Relaxed crystal structures

PbPo (Fm-3m), relaxed in r2SCAN+rVV10:
{"group": "Fm-3m", "cell": {"a": 6.618}, "sites": [["Pb", "4a", 0, 0, 0], ["Po", "4b", 0.5, 0.5, 0.5]]}

Ag3SbTe3 (R-3), relaxed in r2SCAN+rVV10:
{"group": "R-3", "cell": {"a": 7.657, "c": 22.46}, "sites": [["Ag", "18f", 0.0087, 0.3643, 0.3655], ["Sb", "6c", 0, 0, 0.1686], ["Te", "18f", 0.0008, 0.68, 0.4273]]}

InAsTe3 (P21/m), relaxed in r2SCAN+rVV10:
{"group": "P2_1/m", "cell": {"a": 7.06, "b": 4.163, "c": 10.237, "beta": 90.63}, "sites": [["In", "2e", 0.086, 0.25, 0.3245], ["As", "2e", 0.4047, 0.25, 0.702], ["Te", "2e", 0.0841, 0.25, 0.8425], ["Te", "2e", 0.4321, 0.25, 0.1567], ["Te", "2e", 0.7456, 0.25, 0.4979]]}

InAsTe3 (R3m), relaxed in r2SCAN+rVV10:
{"group": "R3m", "cell": {"a": 4.168, "c": 29.64}, "sites": [["Te", "3a", 0, 0, 0], ["In", "3a", 0, 0, 0.3985], ["Te", "3a", 0, 0, 0.7843], ["As", "3a", 0, 0, 0.6046], ["Te", "3a", 0, 0, 0.2205]]}

InSbTe3 (R3m), relaxed in r2SCAN+rVV10:
{"group": "R3m", "cell": {"a": 4.277, "c": 30.417}, "sites": [["Te", "3a", 0, 0, 0], ["In", "3a", 0, 0, 0.396], ["Te", "3a", 0, 0, 0.7786], ["Sb", "3a", 0, 0, 0.6009], ["Te", "3a", 0, 0, 0.2125]]}

PbTe2 (I4/mcm), relaxed in r2SCAN+rVV10:
{"group": "I4/mcm", "cell": {"a": 7.015, "c": 8.056}, "sites": [["Pb", "4a", 0, 0, 0.25], ["Te", "8h", 0.1398, 0.6398, 0]]}

InAsTe3 (P21/m), relaxed in r2SCANh:
{"group": "P2_1/m", "cell": {"a": 7.09, "b": 4.162, "c": 10.538, "beta": 90.47}, "sites": [["In", "2e", 0.0861, 0.25, 0.3332], ["As", "2e", 0.4019, 0.25, 0.7038], ["Te", "2e", 0.0793, 0.25, 0.8326], ["Te", "2e", 0.4326, 0.25, 0.1639], ["Te", "2e", 0.7452, 0.25, 0.4983]]}

Ag3SbTe3 (R3c), relaxed in r2SCAN+rVV10:
{"group": "R3c", "cell": {"a": 12.538, "c": 8.779}, "sites": [["Ag", "18b", 0.3113, 0.36, 0.22], ["Sb", "6a", 0, 0, -0.0257], ["Te", "18b", 0.2227, 0.1143, 0.3054]]}
